Relaxed surfaces of CsSb2Os16Si14 (Pmn21)

Miller indices refer to the conventional cell with roughly a = 48.8 Å, b = 4.7 Å, c = 4.7 Å. A slab's termination, or an adsorbate's site, needn't be the most stable one. Unless it was free, the lattice is the bulk crystal's, which may come from another functional.

A (011) slab (8 Cs, 128 Os, 16 Sb and 112 Si atoms), relaxed in r2SCAN with the first 82 atoms held:
264
Lattice="6.721 0 0 0 47.5311 0 0 0 29.2704" pbc="T T F"
Os 4.719 4.127 12.892
Os 4.709 8.886 12.941
Os 4.71 13.637 12.942
Os 4.7 18.35 12.94
Os 4.7 29.181 12.94
Os 4.71 33.894 12.942
Os 4.709 38.645 12.941
Os 4.719 43.404 12.892
Os 6.406 6.516 13.007
Os 6.404 11.261 12.979
Os 6.413 16.006 12.997
Os 6.497 20.571 13.046
Os 6.497 26.961 13.046
Os 6.413 31.525 12.997
Os 6.404 36.27 12.979
Os 6.406 41.015 13.007
Os 2.198 7.76 13.817
Si 0.203 9.07 13.845
Os 2.18 12.505 13.807
Si 0.205 13.824 13.847
Os 2.208 17.25 13.811
Os 2.208 30.282 13.811
Si 0.205 33.707 13.847
Os 2.18 35.027 13.807
Si 0.203 38.461 13.845
Os 2.198 39.772 13.817
Os 2.244 3.195 13.903
Si 0.164 4.248 13.861
Si 0.196 18.473 13.921
Si 0.196 29.058 13.921
Si 0.164 43.283 13.861
Os 2.244 44.336 13.903
Si 3.042 19.517 14.324
Si 3.042 28.014 14.324
Si 3.1 5.293 14.359
Si 3.026 9.942 14.365
Si 3.024 14.696 14.363
Si 3.024 32.835 14.363
Si 3.026 37.59 14.365
Si 3.1 42.238 14.359
Sb 4.551 2.372 14.905
Si 4.593 7.579 14.921
Si 4.593 12.314 14.915
Si 4.577 17.089 14.932
Si 4.577 30.443 14.932
Si 4.593 35.218 14.915
Si 4.593 39.952 14.921
Sb 4.551 45.159 14.905
Cs 0.949 0 15.027
Cs 4.174 23.766 15.157
Si 0.707 6.677 15.42
Si 0.69 11.452 15.435
Si 0.697 16.187 15.435
Sb 0.682 21.394 15.392
Sb 0.682 26.137 15.392
Si 0.697 31.344 15.435
Si 0.69 36.079 15.435
Si 0.707 40.854 15.42
Os 5.434 5.415 15.461
Os 5.435 10.128 15.471
Os 5.435 14.879 15.47
Os 5.385 19.638 15.478
Os 5.385 27.893 15.478
Os 5.435 32.652 15.47
Os 5.435 37.403 15.471
Os 5.434 42.116 15.461
Os 1.22 4.127 16.25
Os 1.22 43.404 16.25
Os 1.211 8.886 16.299
Os 2.905 11.261 16.336
Os 1.212 13.637 16.299
Os 1.201 18.35 16.298
Os 1.201 29.181 16.298
Os 1.212 33.894 16.299
Os 2.905 36.27 16.336
Os 1.211 38.645 16.299
Os 2.907 6.516 16.364
Os 2.914 16.006 16.355
Os 2.998 20.571 16.404
Os 2.998 26.961 16.404
Os 2.914 31.525 16.355
Os 2.907 41.015 16.364
Cs 4.3 23.766 7.804
Cs 2.017 0 8.129
Sb 6.291 3.027 8.21
Si 4.883 7.823 8.216
Si 4.866 12.418 8.212
Sb 0.965 20.598 8.229
Sb 0.965 26.933 8.229
Si 4.866 35.113 8.212
Si 4.883 39.708 8.216
Sb 6.291 44.504 8.21
Si 4.797 17.039 8.285
Si 4.797 30.492 8.285
Si 0.849 16.082 8.71
Si 0.849 31.449 8.71
Si 0.874 6.789 8.779
Os 5.582 10.146 8.803
Si 0.839 11.443 8.753
Os 5.588 14.792 8.808
Os 5.588 32.74 8.808
Si 0.839 36.088 8.753
Os 5.582 37.385 8.803
Si 0.874 40.742 8.779
Os 5.583 5.554 8.854
Os 5.421 19.417 8.898
Os 5.421 28.114 8.898
Os 5.583 41.977 8.854
Os 1.398 4.406 9.601
Os 1.344 9.036 9.592
Os 1.312 13.718 9.6
Os 1.37 18.317 9.609
Os 3.337 20.37 9.597
Os 3.337 27.161 9.597
Os 1.37 29.214 9.609
Os 1.312 33.813 9.6
Os 1.344 38.495 9.592
Os 1.398 43.125 9.601
Os 3.145 6.755 9.655
Os 3.073 11.435 9.653
Os 3.08 16.088 9.7
Os 3.08 31.444 9.7
Os 3.073 36.096 9.653
Os 3.145 40.776 9.655
Si 3.672 4.447 10.182
Si 3.663 9.165 10.168
Si 3.648 13.816 10.173
Si 3.648 33.715 10.173
Si 3.663 38.366 10.168
Si 3.672 43.085 10.182
Os 5.677 7.82 10.531
Os 5.632 12.482 10.525
Os 5.696 17.173 10.532
Os 5.696 30.358 10.532
Os 5.632 35.049 10.525
Os 5.677 39.711 10.531
Si 3.604 18.315 10.57
Si 3.604 29.217 10.57
Os 5.671 3.332 10.821
Os 5.671 44.199 10.821
Si 6.573 5.427 10.988
Si 6.406 10.018 11.002
Si 6.397 14.69 11.023
Si 6.488 19.448 11.001
Si 6.488 28.083 11.001
Si 6.397 32.841 11.023
Si 6.406 37.513 11.002
Si 6.573 42.104 10.988
Cs 0.837 23.766 11.254
Sb 1.437 2.433 11.426
Sb 1.437 45.098 11.426
Si 1.425 7.617 11.512
Si 1.399 12.301 11.501
Si 1.399 35.23 11.501
Si 1.425 39.914 11.512
Si 1.384 17.007 11.555
Si 1.384 30.524 11.555
Cs 4.581 0 11.667
Sb 4.139 21.396 11.897
Sb 4.139 26.135 11.897
Si 4.173 6.753 12.043
Si 4.173 40.778 12.043
Os 2.292 5.406 12.116
Os 2.228 10.102 12.093
Si 4.131 11.47 12.084
Os 2.213 14.812 12.104
Si 4.148 16.146 12.108
Os 2.175 19.632 12.14
Os 2.175 27.899 12.14
Si 4.148 31.385 12.108
Os 2.213 32.72 12.104
Si 4.131 36.061 12.084
Os 2.228 37.429 12.093
Os 2.292 42.126 12.116
Si 3.424 4.242 17.12
Si 3.424 43.29 17.12
Os 5.402 7.747 17.208
Si 3.451 9.09 17.229
Os 5.39 12.455 17.178
Si 3.48 13.821 17.199
Os 5.404 17.166 17.184
Os 5.404 30.365 17.184
Si 3.48 33.71 17.199
Os 5.39 35.076 17.178
Si 3.451 38.441 17.229
Os 5.402 39.785 17.208
Os 5.514 3.234 17.292
Si 3.452 18.465 17.274
Si 3.452 29.066 17.274
Os 5.514 44.297 17.292
Si 6.202 19.388 17.649
Si 6.202 28.143 17.649
Si 6.304 5.377 17.743
Si 6.304 42.154 17.743
Si 6.204 9.953 17.779
Si 6.205 14.641 17.758
Si 6.205 32.89 17.758
Si 6.204 37.578 17.779
Si 1.141 17.019 18.241
Si 1.141 30.512 18.241
Sb 1.113 2.351 18.279
Si 1.068 7.665 18.286
Si 1.175 12.347 18.263
Si 1.175 35.184 18.263
Si 1.068 39.866 18.286
Sb 1.113 45.18 18.279
Os 1.916 5.499 18.693
Os 1.924 10.154 18.742
Os 1.927 14.794 18.737
Os 1.927 32.738 18.737
Os 1.924 37.377 18.742
Os 1.916 42.032 18.693
Sb 3.937 21.29 18.836
Sb 3.937 26.241 18.836
Os 1.859 19.602 18.875
Os 1.859 27.929 18.875
Cs 0.721 23.766 18.961
Si 3.891 6.789 19.083
Si 3.916 11.486 19.103
Si 3.912 16.14 19.053
Si 3.912 31.391 19.053
Si 3.916 36.045 19.103
Si 3.891 40.742 19.083
Cs 4.491 0 19.53
Os 4.226 4.31 19.46
Os 4.226 43.221 19.46
Os 4.494 13.766 19.61
Os 4.528 18.437 19.574
Os 4.528 29.095 19.574
Os 4.494 33.765 19.61
Os 4.425 9.044 19.654
Os 6.231 11.359 19.684
Os 6.235 16.014 19.686
Os 6.426 20.216 19.743
Os 6.426 27.315 19.743
Os 6.235 31.517 19.686
Os 6.231 36.172 19.684
Os 4.425 38.487 19.654
Os 6.181 6.542 19.78
Os 6.181 40.989 19.78
Si 6.456 4.178 20.366
Si 6.456 43.353 20.366
Os 2.118 3.531 20.452
Os 1.909 7.911 20.466
Si 6.65 9.13 20.546
Os 1.99 12.456 20.472
Si 0.013 13.746 20.525
Os 1.966 17.011 20.46
Os 1.966 30.52 20.46
Si 0.013 33.785 20.525
Os 1.99 35.075 20.472
Si 6.65 38.401 20.546
Os 1.909 39.62 20.466
Os 2.118 44.001 20.452
Si 6.661 18.134 20.843
Si 6.661 29.397 20.843
Si 2.823 19.107 21.024
Si 2.823 28.425 21.024
Si 2.684 10.149 21.078
Si 2.714 14.698 21.061
Si 2.714 32.833 21.061
Si 2.684 37.382 21.078
Si 1.491 5.713 21.163
Si 1.491 41.818 21.163

A (011) slab (8 Cs, 128 Os, 16 Sb and 112 Si atoms), relaxed in r2SCAN with the first 98 atoms held:
264
Lattice="6.721 0 0 0 47.5311 0 0 0 29.923" pbc="T T F"
Os 4.719 4.127 12.883
Os 4.709 8.886 12.932
Os 4.71 13.637 12.932
Os 4.7 18.35 12.931
Os 4.7 29.181 12.931
Os 4.71 33.894 12.932
Os 4.709 38.645 12.932
Os 4.719 43.404 12.883
Os 6.406 6.516 12.997
Os 6.404 11.261 12.969
Os 6.413 16.006 12.988
Os 6.497 20.571 13.037
Os 6.497 26.961 13.037
Os 6.413 31.525 12.988
Os 6.404 36.27 12.969
Os 6.406 41.015 12.997
Os 2.198 7.76 13.807
Si 0.203 9.07 13.836
Os 2.18 12.505 13.798
Si 0.205 13.824 13.838
Os 2.208 17.25 13.801
Os 2.208 30.282 13.801
Si 0.205 33.707 13.838
Os 2.18 35.027 13.798
Si 0.203 38.461 13.836
Os 2.198 39.772 13.807
Os 2.244 3.195 13.894
Si 0.164 4.248 13.852
Si 0.196 18.473 13.912
Si 0.196 29.058 13.912
Si 0.164 43.283 13.852
Os 2.244 44.336 13.894
Si 3.1 5.293 14.349
Si 3.042 19.517 14.315
Si 3.042 28.014 14.315
Si 3.1 42.238 14.349
Si 3.026 9.942 14.356
Si 3.024 14.696 14.354
Si 3.024 32.835 14.354
Si 3.026 37.59 14.356
Sb 4.551 2.372 14.896
Si 4.593 7.579 14.912
Si 4.593 12.314 14.905
Si 4.577 17.089 14.922
Si 4.577 30.443 14.922
Si 4.593 35.218 14.905
Si 4.593 39.952 14.912
Sb 4.551 45.159 14.896
Cs 0.949 0 15.018
Cs 4.174 23.766 15.147
Si 0.707 6.677 15.411
Si 0.69 11.452 15.426
Si 0.697 16.187 15.426
Sb 0.682 21.394 15.383
Sb 0.682 26.137 15.383
Si 0.697 31.344 15.426
Si 0.69 36.079 15.426
Si 0.707 40.854 15.411
Os 5.434 5.415 15.452
Os 5.435 10.128 15.462
Os 5.435 14.879 15.461
Os 5.385 19.638 15.469
Os 5.385 27.893 15.469
Os 5.435 32.652 15.461
Os 5.435 37.403 15.462
Os 5.434 42.116 15.452
Os 1.22 4.127 16.24
Os 1.22 43.404 16.24
Os 1.211 8.886 16.29
Os 2.905 11.261 16.327
Os 1.212 13.637 16.29
Os 2.914 16.006 16.345
Os 1.201 18.35 16.288
Os 1.201 29.181 16.288
Os 2.914 31.525 16.345
Os 1.212 33.894 16.29
Os 2.905 36.27 16.327
Os 1.211 38.645 16.29
Os 2.907 6.516 16.355
Os 2.998 20.571 16.395
Os 2.998 26.961 16.395
Os 2.907 41.015 16.355
Si 3.386 4.248 17.21
Os 5.42 7.76 17.165
Si 3.425 9.07 17.194
Os 5.402 12.505 17.156
Si 3.427 13.824 17.195
Os 5.43 17.25 17.159
Os 5.43 30.282 17.159
Si 3.427 33.707 17.195
Os 5.402 35.027 17.156
Si 3.425 38.461 17.194
Os 5.42 39.772 17.165
Si 3.386 43.283 17.21
Os 5.466 3.195 17.252
Si 3.418 18.473 17.269
Si 3.418 29.058 17.269
Os 5.466 44.336 17.252
Cs 4.307 23.766 7.805
Si 4.886 7.806 8.22
Si 4.871 12.417 8.201
Sb 0.962 20.596 8.224
Sb 0.962 26.935 8.224
Si 4.871 35.114 8.201
Si 4.886 39.725 8.22
Si 4.796 17.036 8.275
Si 4.796 30.495 8.275
Si 0.906 6.746 8.697
Si 0.833 11.429 8.748
Si 0.847 16.075 8.701
Si 0.847 31.456 8.701
Si 0.833 36.102 8.748
Si 0.906 40.785 8.697
Os 5.568 10.145 8.79
Os 5.582 14.786 8.798
Os 5.582 32.745 8.798
Os 5.568 37.386 8.79
Os 5.628 5.562 8.924
Os 5.418 19.415 8.89
Os 5.418 28.117 8.89
Os 5.628 41.969 8.924
Os 3.12 6.75 9.626
Os 1.331 9.02 9.572
Os 3.074 11.428 9.645
Os 1.311 13.71 9.592
Os 1.368 18.313 9.599
Os 3.333 20.368 9.591
Os 3.333 27.163 9.591
Os 1.368 29.218 9.599
Os 1.311 33.821 9.592
Os 3.074 36.103 9.645
Os 1.331 38.511 9.572
Os 3.12 40.782 9.626
Os 1.317 4.356 9.693
Os 3.078 16.083 9.691
Os 3.078 31.448 9.691
Os 1.317 43.175 9.693
Si 3.637 4.424 10.059
Si 3.637 43.107 10.059
Si 3.648 9.151 10.155
Si 3.647 13.809 10.161
Si 3.647 33.722 10.161
Si 3.648 38.38 10.155
Os 5.648 7.823 10.526
Os 5.633 12.478 10.517
Os 5.695 17.17 10.522
Os 5.695 30.361 10.522
Os 5.633 35.053 10.517
Os 5.648 39.708 10.526
Si 3.602 18.31 10.559
Si 3.602 29.221 10.559
Cs 4.337 0 10.758
Os 5.635 3.39 10.812
Os 5.635 44.141 10.812
Si 6.571 5.467 11.01
Si 6.401 10.01 10.99
Si 6.394 14.688 11.013
Si 6.487 19.448 10.991
Si 6.487 28.083 10.991
Si 6.394 32.843 11.013
Si 6.401 37.521 10.99
Si 6.571 42.064 11.01
Cs 0.839 23.766 11.246
Sb 1.322 2.401 11.422
Sb 1.322 45.131 11.422
Si 1.431 7.626 11.494
Si 1.395 12.299 11.494
Si 1.383 17.005 11.546
Si 1.383 30.526 11.546
Si 1.395 35.232 11.494
Si 1.431 39.905 11.494
Sb 4.138 21.395 11.891
Sb 4.138 26.136 11.891
Si 4.163 6.761 12.042
Si 4.163 40.771 12.042
Os 2.296 5.421 12.095
Os 2.22 10.101 12.081
Si 4.13 11.465 12.077
Os 2.212 14.811 12.094
Si 4.148 16.145 12.1
Os 2.175 19.63 12.129
Os 2.175 27.901 12.129
Si 4.148 31.386 12.1
Os 2.212 32.72 12.094
Si 4.13 36.066 12.077
Os 2.22 37.43 12.081
Os 2.296 42.11 12.095
Si 6.221 19.449 17.635
Si 6.221 28.082 17.635
Si 6.288 5.339 17.734
Si 6.202 14.679 17.742
Si 6.202 32.852 17.742
Si 6.288 42.192 17.734
Si 6.198 9.963 17.767
Si 6.198 37.568 17.767
Si 1.115 17.044 18.246
Si 1.115 30.487 18.246
Si 1.086 7.616 18.257
Si 1.162 12.351 18.251
Si 1.162 35.181 18.251
Si 1.086 39.915 18.257
Cs 4.075 0 18.432
Sb 1.007 2.435 18.368
Sb 1.007 45.097 18.368
Os 1.92 10.155 18.722
Os 1.896 14.815 18.732
Os 1.896 32.716 18.732
Os 1.92 37.376 18.722
Os 1.959 5.447 18.766
Sb 3.924 21.308 18.825
Sb 3.924 26.223 18.825
Os 1.959 42.084 18.766
Os 1.844 19.618 18.88
Os 1.844 27.913 18.88
Si 3.898 6.788 19.037
Si 3.889 16.161 19.01
Cs 0.705 23.766 18.968
Si 3.889 31.37 19.01
Si 3.898 40.743 19.037
Si 3.907 11.494 19.07
Si 3.907 36.038 19.07
Os 4.354 4.225 19.506
Os 4.354 43.306 19.506
Os 4.433 9.046 19.614
Os 4.471 13.783 19.584
Os 4.512 18.455 19.56
Os 4.512 29.076 19.56
Os 4.471 33.748 19.584
Os 4.433 38.485 19.614
Os 6.176 6.526 19.749
Os 6.218 11.378 19.666
Os 6.201 16.034 19.678
Os 6.399 20.229 19.748
Os 6.399 27.302 19.748
Os 6.201 31.497 19.678
Os 6.218 36.153 19.666
Os 6.176 41.005 19.749
Os 1.903 7.924 20.434
Os 1.903 39.607 20.434
Si 6.653 9.143 20.502
Os 1.981 12.466 20.453
Si 6.718 13.756 20.504
Os 1.952 17.027 20.456
Os 1.952 30.504 20.456
Si 6.718 33.775 20.504
Os 1.981 35.065 20.453
Si 6.653 38.388 20.502
Os 1.993 3.534 20.603
Si 6.448 4.252 20.556
Si 6.448 43.28 20.556
Os 1.993 43.997 20.603
Si 6.646 18.143 20.842
Si 6.646 29.388 20.842
Si 2.699 14.712 21.047
Si 2.816 19.118 21.024
Si 2.816 28.413 21.024
Si 2.699 32.819 21.047
Si 2.683 10.149 21.056
Si 2.683 37.382 21.056
Si 1.466 5.78 21.228
Si 1.466 41.752 21.228
Sb 4.19 2.587 21.528
Sb 4.19 44.944 21.528
Cs 0.724 0 22.043

A (111) slab (8 Cs, 128 Os, 16 Sb and 112 Si atoms), relaxed in r2SCAN with the first 148 atoms held:
264
Lattice="6.721 0 0 -3.2221 47.6496 0 0 0 32.4092" pbc="T T F"
Os 4.719 3.59 12.621
Os 2.212 14.371 12.601
Si 3.702 38.009 12.642
Si 4.195 15.677 12.659
Os -1.024 39.318 12.706
Si -0.198 32.36 12.762
Os -0.315 5.965 12.904
Os 2.163 19.117 12.945
Cs 0.952 23.257 12.915
Os 4.709 8.334 13.006
Sb 4.181 20.874 12.983
Si 3.663 42.817 12.998
Si -0.196 37.102 13.099
Os -0.978 43.865 13.114
Os -0.317 10.7 13.21
Si 1.355 29.933 13.161
Os 4.71 13.073 13.341
Sb 4.181 25.606 13.317
Si -0.122 41.74 13.42
Os 2.163 27.351 13.526
Si 1.371 34.697 13.48
Os 2.244 2.589 13.564
Si 0.164 3.643 13.597
Os -0.308 15.432 13.563
Os 4.7 17.775 13.671
Si 4.195 30.797 13.727
Os 2.198 7.148 13.799
Si 1.371 39.42 13.821
Si 0.203 8.453 13.92
Os -0.224 19.982 13.934
Os 2.212 32.099 13.854
Os 2.18 11.882 14.124
Si 4.189 35.52 14.06
Si 3.1 4.65 14.166
Os 2.212 36.838 14.189
Sb 1.328 44.615 14.171
Si 0.205 13.196 14.257
Os -0.224 26.356 14.384
Os 4.7 28.578 14.434
Si -2.515 40.284 14.382
Sb 4.551 1.697 14.506
Si 3.026 9.286 14.5
Os 2.208 16.615 14.462
Os 2.211 41.54 14.511
Cs -2.273 46.973 14.46
Si 0.196 17.828 14.658
Os -0.308 30.913 14.657
Si 3.024 14.029 14.833
Os -2.011 33.279 14.768
Si 4.593 6.89 14.889
Os -0.317 35.647 14.973
Si 3.042 18.841 15.134
Os -2.012 38.019 15.103
Si 4.593 11.614 15.216
Os 5.434 4.694 15.275
Si 0.707 5.956 15.323
Os -0.315 40.378 15.335
Si 0.196 28.387 15.404
Os 2.208 29.615 15.38
Os -2.002 42.769 15.389
Os 5.435 9.395 15.617
Si 4.577 16.376 15.569
Si 0.69 10.718 15.674
Si 3.042 27.317 15.733
Si 0.205 33.029 15.658
Os 2.18 34.348 15.711
Os 1.22 3.354 15.97
Os 5.435 14.134 15.951
Si 0.697 15.441 16.008
Si 0.203 37.772 15.991
Si 3.024 32.123 16.111
Os 2.198 39.081 16.055
Os 2.907 5.729 16.253
Os 5.385 18.881 16.294
Sb 0.682 20.638 16.332
Cs 4.174 23.02 16.264
Si 0.164 42.581 16.347
Os 1.211 8.097 16.355
Si 3.026 36.866 16.448
Si 4.577 29.697 16.51
Os 2.244 43.628 16.463
Os 2.905 10.464 16.56
Os 1.212 12.837 16.69
Sb 0.682 25.37 16.666
Si -2.128 34.461 16.829
Si 3.1 41.503 16.77
Os 5.466 2.353 16.914
Si 3.386 3.406 16.946
Os 2.914 15.196 16.912
Os -1.336 27.115 16.875
Os 1.201 17.538 17.02
Os 5.42 6.912 17.149
Si 0.697 30.56 17.076
Os -1.286 31.862 17.203
Si -2.128 39.184 17.17
Si 3.425 8.217 17.27
Os 2.998 19.745 17.283
Si 0.69 35.284 17.41
Si 6.322 4.413 17.516
Os 5.402 11.646 17.474
Os -1.286 36.602 17.539
Sb -2.17 44.379 17.521
Si 3.427 12.959 17.606
Os 2.998 26.119 17.733
Si 0.707 40.048 17.731
Si -0.473 9.05 17.849
Os 5.43 16.379 17.811
Os 1.201 28.342 17.784
Cs 0.949 46.736 17.809
Sb 1.052 1.461 17.855
Os -1.287 41.303 17.861
Si 3.418 17.591 18.008
Os 2.914 30.676 18.006
Os 1.212 33.043 18.117
Si 1.094 6.654 18.238
Si -0.474 13.793 18.182
Os 2.905 35.411 18.322
Si -0.457 18.605 18.483
Os 1.211 37.782 18.452
Os 1.935 4.458 18.624
Si 1.094 11.377 18.565
Si 3.93 5.719 18.672
Os -1.291 29.378 18.73
Os 2.907 40.142 18.684
Os 1.22 42.533 18.738
Si 3.418 28.151 18.754
Si 1.078 16.139 18.918
Os 1.936 9.158 18.966
Si 3.912 10.481 19.024
Si 3.427 32.793 19.007
Si -0.457 27.08 19.082
Os -1.319 34.112 19.061
Os 4.443 3.117 19.32
Os 1.936 13.898 19.3
Si 3.425 37.535 19.341
Si 3.919 15.204 19.357
Os -1.301 38.844 19.404
Si -0.474 31.887 19.461
Os 6.129 5.492 19.603
Os 1.886 18.644 19.643
Cs 0.676 22.784 19.613
Os 4.433 7.861 19.704
Sb 3.904 20.401 19.681
Si 3.386 42.344 19.696
Si -0.473 36.629 19.798
Os -1.255 43.391 19.813
Os -0.594 10.227 19.909
Si 1.078 29.46 19.859
Si 4.895 7.595 8.234
Si 4.888 12.205 8.545
Si 0.911 6.5 8.641
Os 5.634 5.303 8.78
Si 4.828 16.821 8.929
Os 5.584 9.893 8.967
Si 0.851 11.175 9.02
Cs 4.438 23.532 9.116
Sb 0.984 20.406 9.211
Os 5.606 14.53 9.301
Si 0.877 15.818 9.295
Os 1.316 4.04 9.466
Os 3.127 6.44 9.558
Os 1.344 8.71 9.663
Os 5.42 19.164 9.736
Sb 0.999 26.615 9.656
Si 3.637 4.087 9.824
Os 3.094 11.115 9.917
Si -1.865 30.203 9.877
Os 1.345 13.395 10.02
Si -1.768 34.821 10.163
Si 3.659 8.802 10.259
Os 3.113 15.76 10.278
Os 1.394 17.992 10.337
Os -1.288 27.769 10.342
Si 0.908 31.173 10.394
Os 5.625 2.988 10.503
Os 5.657 7.448 10.532
Si -1.876 39.385 10.474
Si 3.672 13.461 10.62
Os 3.347 20.075 10.561
Os -1.1 32.421 10.583
Si 0.906 35.859 10.814
Cs 1.116 47.053 10.826
Si -0.157 5.045 10.855
Os 5.656 12.103 10.854
Sb 1.32 1.957 11.038
Os 3.364 26.751 11.032
Os -1.126 37.062 10.951
Si -0.306 9.595 11.149
Os 1.413 28.859 11.092
Si 0.925 40.596 11.103
Os -0.994 16.795 11.175
Si 3.624 17.923 11.287
Os 3.143 31.082 11.368
Os 1.415 33.501 11.436
Os -1.172 41.71 11.392
Si 1.431 7.179 11.483
Si -0.295 14.272 11.497
Os 3.164 35.8 11.702
Si 1.401 11.852 11.816
Si -0.213 19.034 11.807
Os 1.464 38.233 11.777
Os 2.299 4.939 11.927
Si 4.165 6.281 11.964
Os 3.221 40.541 12.007
Si 3.628 28.783 12.052
Os -0.98 29.906 12.104
Si 3.707 33.315 12.06
Os 2.222 9.612 12.244
Si 1.381 16.575 12.202
Os 1.428 42.841 12.192
Si 4.136 10.972 12.329
Si -0.198 27.596 12.405
Os -1.019 34.596 12.449
Os 4.478 12.703 19.953
Sb 3.917 25.207 20.113
Si -0.432 41.218 20.139
Os -0.548 14.967 20.231
Si 1.165 34.185 20.162
Os 2.018 2.425 20.283
Si 6.506 3.153 20.289
Os 4.563 17.409 20.282
Os 1.847 26.894 20.298
Os 1.956 6.817 20.415
Os 1.892 31.679 20.465
Si 1.096 38.913 20.502
Si -0.063 7.958 20.595
Os -0.318 19.165 20.63
Si 3.887 30.333 20.637
Os 2.042 11.39 20.712
Os 1.927 36.342 20.785
Si 0.016 12.601 20.86
Os 4.523 28.007 21.042
Si 3.91 34.991 21.035
Sb 1.025 44.059 20.988
Si 1.454 4.64 21.072
Os 2.002 15.97 21.083
Sb 4.162 1.348 21.182
Si 2.802 9.045 21.206
Os -0.328 26.224 21.153
Os 1.947 41.045 21.157
Os -0.533 30.425 21.33
Si 3.892 39.681 21.34
Os 4.472 32.671 21.385
Si 2.769 13.607 21.532
Si -0.029 16.99 21.547
Os -0.506 35.082 21.618
Cs -2.488 46.682 21.721
Si 2.868 18.017 21.762
Os -2.292 37.396 21.761
Os 1.962 29.367 22.042
Os -2.369 42.164 21.986
Os -0.541 39.864 22.06
Si -0.005 32.645 22.304
Os 1.987 33.917 22.342
Si -0.074 28.248 22.365
Si 2.834 27.246 22.468
Si -0.073 37.242 22.626
Os 1.907 38.443 22.655
Si 2.698 31.635 22.781
Si -0.256 42.082 22.991
Si 2.681 36.178 23.113
Os 2.024 42.778 23.157
Si 1.482 40.516 23.605
Sb -2.459 43.503 24.202
